Relaxed structures: GaAs0.6875P0.3125/ZnS0.625Te0.375 on Ge(110)

Each layer is strained to the substrate's lattice, and an alloy is one quasirandom cell.

A superlattice of the two layers (As22Ga32P10S20Te12Zn32), relaxed in r2SCAN:
128
Lattice="7.9903 0 0 0 11.3 0 0 0 31.6397" pbc="T T T"
Ga 4.025 11.287 0.929
Ga 7.955 0.028 1.022
As 1.982 4.236 0.956
As 6.006 4.237 1.008
Ga 0.003 5.664 0.986
As 1.972 9.956 0.981
P 6.014 9.969 1.005
Ga 3.991 5.581 1.184
As 4.002 1.442 2.91
As 7.98 7.187 2.91
As 7.98 1.449 3.007
Ga 1.99 2.857 2.955
Ga 5.997 2.875 3.006
As 4.002 7.184 3.024
Ga 1.993 8.604 3.013
Ga 5.995 8.645 2.98
As 2.001 4.308 4.928
Ga 7.985 5.722 4.886
Ga 3.994 11.284 4.897
As 5.987 4.315 4.963
Ga 3.998 5.756 5.009
P 1.999 9.951 4.961
P 5.989 9.955 4.957
Ga 7.989 11.294 4.989
P 7.982 1.444 6.88
As 3.999 1.454 6.858
Ga 1.946 2.826 6.878
Ga 6.041 2.833 6.894
P 4 7.165 6.9
As 7.984 7.162 6.86
Ga 2.042 8.53 6.863
Ga 5.947 8.56 6.884
Ga 4.04 0.022 8.835
Ga 7.943 0.046 8.796
As 1.996 4.295 8.837
Ga 0 5.723 8.839
Ga 3.993 5.743 8.795
As 1.995 9.962 8.847
P 5.993 9.962 8.809
As 5.992 4.299 8.854
As 4.006 1.43 10.832
As 7.978 1.431 10.82
Ga 2 2.844 10.811
Ga 5.989 2.871 10.843
As 4.006 7.176 10.78
As 7.977 7.17 10.813
Ga 5.997 8.628 10.773
Ga 1.992 8.578 10.864
P 5.993 9.95 12.747
Ga 0.002 0.012 12.836
As 1.999 4.314 12.765
As 5.988 4.312 12.811
Ga 0.003 5.721 12.78
Ga 3.988 5.749 12.758
P 1.998 9.954 12.812
Ga 3.995 11.29 12.822
Ga 5.949 8.401 14.536
P 0.025 1.454 14.728
Ga 1.956 2.812 14.681
Ga 6.04 2.769 14.705
P 3.977 7.088 14.68
Ga 2.03 8.481 14.666
As 3.973 1.433 14.804
As 0.01 7.08 14.793
Zn 4.01 5.484 16.407
Zn 0.144 0.117 16.632
S 6.018 4.145 16.621
S 1.961 9.876 16.633
S 1.991 4.156 16.652
Zn 0.02 5.55 16.693
Te 6.001 9.894 16.696
Zn 3.814 0.054 16.792
Zn 5.993 2.663 18.462
Zn 1.854 8.43 18.475
S 0.046 1.462 18.583
Zn 1.981 2.822 18.631
Te 3.958 6.907 18.563
S 3.938 1.466 18.681
S 0.086 6.883 18.684
Zn 6.186 8.228 18.673
Zn 0.012 0.307 20.639
Te 6.035 4.096 20.634
Zn 3.794 5.385 20.623
Te 1.956 9.917 20.624
Te 6.035 9.93 20.641
Zn 3.978 0.231 20.699
S 1.912 4.065 20.66
Zn 0.155 5.65 20.704
Zn 6.18 8.289 22.649
S 0.051 1.445 22.703
S 3.95 1.453 22.727
Zn 1.978 2.795 22.669
S 0.076 6.915 22.718
Te 3.961 6.931 22.673
Zn 6.016 2.65 22.791
Zn 1.858 8.467 22.792
Zn 0.144 0.106 24.643
Zn 3.84 0.051 24.647
S 1.96 4.103 24.633
S 6.061 4.095 24.623
Zn 4.017 5.257 24.64
Zn 0.026 5.5 24.644
S 1.952 9.93 24.618
Te 6.026 9.897 24.674
Zn 1.858 8.455 26.433
Zn 6.012 2.652 26.454
S 0.053 1.459 26.573
S 3.946 1.461 26.563
Zn 1.979 2.816 26.606
S 0.081 6.898 26.585
Te 3.954 6.912 26.622
Zn 6.179 8.258 26.683
Zn 3.99 0.204 28.572
Zn 7.989 0.286 28.614
S 1.911 4.057 28.632
Te 6.035 4.082 28.612
Zn 0.14 5.647 28.619
Te 1.952 9.915 28.581
Zn 3.802 5.375 28.688
Te 6.036 9.917 28.676
S 3.973 1.4 30.631
S 0.012 6.979 30.621
S 0.003 1.412 30.706
Zn 1.979 2.782 30.66
Te 3.995 7.029 30.671
Zn 5.983 2.685 30.801
Zn 1.827 8.465 30.756
Zn 6.176 8.494 30.852
